Relaxed structures from a DFT study of gaseous MoO2Cl(NEt2); name: chloro(diethylamido)dioxomolybdenum

They can include metastable forms and fragments. An ion may have rearranged or come apart. Learned potentials proposed many of the starting structures.

The neutral form of MoO2Cl(NEt2) (4 C, 1 Cl, 10 H, 1 Mo, 1 N and 2 O atoms, singlet), relaxed in ωB97X-D3(BJ):
19
pbc="F F F"
Mo 1.021 1.682 -1.003
O 1.11 2.958 0.079
O 2.54 1.146 -1.467
Cl -0.217 2.271 -2.826
C -2.274 0.392 0.42
C -0.839 0.446 0.936
N 0.138 0.252 -0.141
C 0.463 -1.142 -0.478
C 1.534 -1.719 0.44
H -2.493 -0.573 -0.062
H -2.985 0.526 1.25
H -2.448 1.188 -0.32
H -0.671 -0.327 1.706
H -0.642 1.42 1.41
H 0.8 -1.185 -1.526
H -0.467 -1.731 -0.427
H 1.221 -1.684 1.495
H 1.737 -2.77 0.18
H 2.47 -1.149 0.336

The cation of MoO2Cl(NEt2) (4 C, 1 Cl, 10 H, 1 Mo, 1 N and 2 O atoms, charge +1, doublet), relaxed in ωB97X-D3(BJ):
19
pbc="F F F"
Mo 0.535 1.409 -1.347
O 0.883 2.592 -0.248
O 1.97 0.919 -1.995
Cl -0.892 2.053 -2.92
C -1.952 1.141 0.629
C -1.304 -0.229 0.535
N -0.105 -0.262 -0.272
C 0.693 -1.475 -0.248
C 1.897 -1.275 0.69
H -2.237 1.529 -0.364
H -2.88 1.066 1.212
H -1.3 1.866 1.137
H -1.988 -0.982 0.09
H -1.035 -0.637 1.529
H 1.051 -1.671 -1.272
H 0.064 -2.313 0.088
H 1.567 -1.058 1.716
H 2.479 -2.208 0.699
H 2.555 -0.466 0.34

The anion of MoO2Cl(NEt2) (4 C, 1 Cl, 10 H, 1 Mo, 1 N and 2 O atoms, charge -1, doublet), relaxed in ωB97X-D3(BJ):
19
pbc="F F F"
Mo 0.895 1.868 -0.983
O -0.409 2.851 -1.506
O 1.983 2.587 0.13
Cl 2.016 0.724 -2.749
C -2.124 0.599 0.824
C -0.623 0.422 1.077
N 0.14 0.238 -0.144
C 0.219 -1.133 -0.611
C 1.401 -1.9 -0.01
H -2.545 -0.287 0.32
H -2.68 0.754 1.766
H -2.284 1.468 0.167
H -0.457 -0.431 1.769
H -0.241 1.313 1.607
H 0.312 -1.142 -1.707
H -0.725 -1.666 -0.375
H 1.355 -1.9 1.092
H 1.422 -2.95 -0.355
H 2.343 -1.414 -0.311
